Relaxed surfaces of NaNb2Ta6Ge8Sb8 (P4/nmm)

Miller indices refer to the conventional cell with roughly a = 3.7 Å, c = 70.1 Å. A slab's termination, or an adsorbate's site, needn't be the most stable one. Unless it was free, the lattice is the bulk crystal's, which may come from another functional.

A (115) slab (64 Ge, 8 Na, 16 Nb, 64 Sb and 48 Ta atoms), relaxed in r2SCAN+rVV10 with the first 76 atoms held:
200
Lattice="5.2613 0 0 2.6307 71.1593 0 0 0 25.149" pbc="T T F"
Sb 2.631 31.081 10.71
Ta 5.261 59.404 10.684
Ta 5.261 17.34 10.802
Sb 2.631 45.819 10.805
Sb 2.631 60.531 10.896
Ge 1.315 11.049 10.958
Ge 3.946 11.049 10.958
Ta 5.261 46.967 11.021
Ta 5.261 4.76 11.113
Na 5.261 32.941 11.06
Ge 3.946 40.636 11.169
Ge 6.577 40.636 11.169
Sb 5.261 62.355 11.239
Sb 2.631 5.887 11.325
Ge 1.315 27.606 11.395
Ge 3.946 27.606 11.395
Ta 2.631 21.275 11.543
Na 2.631 35.301 11.504
Ta 2.631 63.481 11.451
Ge 3.946 57.192 11.606
Ge 6.577 57.192 11.606
Sb 5.261 7.711 11.668
Sb 5.261 22.422 11.758
Ta 2.631 50.902 11.761
Ta 2.631 8.838 11.88
Sb 5.261 37.161 11.854
Ge 1.315 2.548 12.036
Ge 3.946 2.548 12.036
Sb 5.261 52.031 11.974
Sb 2.631 24.241 12.1
Nb 2.631 38.456 12.097
Ta 5.261 67.419 12.191
Nb 5.261 25.363 12.311
Sb 2.631 53.855 12.317
Sb 2.631 68.546 12.403
Ge 1.315 19.069 12.466
Ge 3.946 19.069 12.466
Ta 5.261 54.98 12.528
Ta 5.261 12.775 12.621
Ge 3.946 48.687 12.683
Ge 6.577 48.687 12.683
Sb 5.261 70.369 12.746
Sb 2.631 13.901 12.832
Nb 5.261 42.392 12.838
Ta 5.261 0.336 12.958
Sb 2.631 43.514 13.049
Nb 2.631 29.299 13.052
Ge 3.946 65.207 13.114
Ge 6.577 65.207 13.114
Sb 5.261 15.724 13.175
Sb 5.261 30.594 13.295
Ta 2.631 58.918 13.269
Ta 2.631 16.853 13.388
Sb 5.261 45.333 13.391
Ge 1.315 10.563 13.543
Ge 3.946 10.563 13.543
Sb 5.261 60.045 13.481
Na 2.631 32.454 13.645
Ta 2.631 46.48 13.606
Ta 2.631 4.274 13.699
Ge 3.946 40.15 13.754
Ge 6.577 40.15 13.754
Sb 2.631 61.868 13.824
Sb 5.261 5.401 13.91
Ge 1.315 27.12 13.98
Ge 3.946 27.12 13.98
Ta 5.261 62.995 14.036
Ta 5.261 20.789 14.128
Na 5.261 34.815 14.089
Ge 3.946 56.706 14.191
Ge 6.577 56.706 14.191
Sb 2.631 7.225 14.253
Sb 2.631 21.936 14.344
Ta 5.261 50.416 14.347
Sb 2.631 36.675 14.439
Ta 5.261 8.351 14.465
Sb 2.631 0.749 7.362
Sb 2.631 14.672 7.457
Ge 3.946 49.624 7.575
Ge 6.577 49.624 7.575
Sb 2.631 44.335 7.733
Ta 5.261 13.701 7.758
Sb 5.261 31.001 7.756
Sb 5.261 16.756 7.871
Nb 5.261 43.306 7.919
Ge 3.947 66.123 7.998
Ge 6.576 66.123 7.998
Ta 5.261 1.274 8.053
Na 2.631 33.255 8.126
Sb 5.261 46.417 8.105
Sb 5.261 60.802 8.072
Nb 2.631 30.098 8.214
Ge 1.326 11.485 8.289
Ge 3.936 11.485 8.289
Ta 2.631 59.811 8.345
Ta 2.631 17.647 8.449
Sb 5.261 6.343 8.543
Ta 2.631 47.439 8.535
Sb 2.631 62.948 8.537
Ge 3.948 41.104 8.551
Ge 6.574 41.104 8.551
Ta 2.631 5.275 8.719
Na 5.261 35.861 8.744
Ge 1.303 27.938 8.765
Ge 3.959 27.938 8.765
Sb 2.631 8.265 8.936
Ge 3.952 57.615 8.917
Ge 6.571 57.615 8.917
Sb 2.631 22.811 8.97
Ta 5.261 63.937 8.958
Ta 5.261 21.748 9.17
Sb 2.631 37.741 9.242
Sb 2.631 52.465 9.239
Ta 5.261 51.325 9.259
Ge 1.307 3.087 9.357
Ge 3.954 3.087 9.357
Ta 5.261 9.291 9.375
Sb 5.261 24.739 9.418
Nb 5.261 38.945 9.636
Sb 5.261 54.385 9.594
Sb 5.261 68.956 9.649
Ge 1.323 19.553 9.713
Ge 3.939 19.553 9.713
Ta 2.631 67.808 9.683
Nb 2.631 25.774 9.813
Ta 2.631 55.444 10.023
Ta 2.631 13.247 10.076
Ge 3.942 49.161 10.13
Ge 6.581 49.161 10.13
Sb 2.631 70.72 10.091
Sb 5.261 14.427 10.323
Nb 2.631 42.87 10.31
Ta 2.631 0.821 10.367
Nb 5.261 29.747 10.506
Sb 5.261 44.05 10.496
Sb 2.631 16.128 10.632
Ge 3.957 65.668 10.562
Ge 6.566 65.668 10.562
Sb 2.631 51.628 14.517
Ge 1.304 2.088 14.587
Ge 3.957 2.088 14.587
Nb 5.261 38.008 14.643
Sb 5.261 23.706 14.653
Nb 2.631 24.886 14.839
Sb 5.261 53.329 14.826
Ta 2.631 66.935 14.782
Ge 1.319 18.594 15.019
Ge 3.942 18.594 15.019
Ta 2.631 12.311 15.126
Ta 2.631 54.509 15.073
Sb 5.261 68.195 15.059
Nb 2.631 41.982 15.336
Ge 3.939 48.202 15.436
Ge 6.584 48.202 15.436
Nb 5.261 28.811 15.513
Sb 2.631 69.959 15.5
Ta 5.261 71.107 15.466
Sb 5.261 13.37 15.555
Sb 5.261 43.016 15.731
Ta 5.261 58.465 15.774
Ge 3.954 64.668 15.792
Ge 6.568 64.668 15.792
Sb 2.631 15.29 15.91
Ta 5.261 16.43 15.89
Sb 2.631 30.015 15.907
Ta 5.261 46.008 15.979
Ta 5.261 3.819 16.191
Ge 1.31 10.14 16.232
Ge 3.952 10.14 16.232
Sb 2.631 44.944 16.179
Sb 2.631 59.491 16.213
Na 5.261 31.894 16.405
Ge 3.959 39.818 16.384
Ge 6.564 39.818 16.384
Ta 2.631 62.481 16.43
Sb 2.631 4.808 16.612
Ta 2.631 20.317 16.614
Ge 1.313 26.651 16.598
Ge 3.948 26.651 16.598
Sb 5.261 61.413 16.606
Ta 2.631 50.109 16.7
Ta 2.631 7.945 16.804
Nb 2.631 37.658 16.935
Ge 3.936 56.27 16.86
Ge 6.587 56.27 16.86
Sb 5.261 21.339 17.044
Na 2.631 34.5 17.023
Sb 5.261 6.954 17.077
Ta 5.261 66.481 17.096
Ge 1.314 1.633 17.151
Ge 3.947 1.633 17.151
Nb 5.261 24.449 17.23
Sb 5.261 51 17.278
Sb 2.631 23.42 17.416
Sb 5.261 36.755 17.393
Ta 5.261 54.054 17.391
Ge 1.316 18.131 17.574
Ge 3.946 18.131 17.574
Sb 2.631 53.083 17.692
Sb 2.631 67.007 17.787
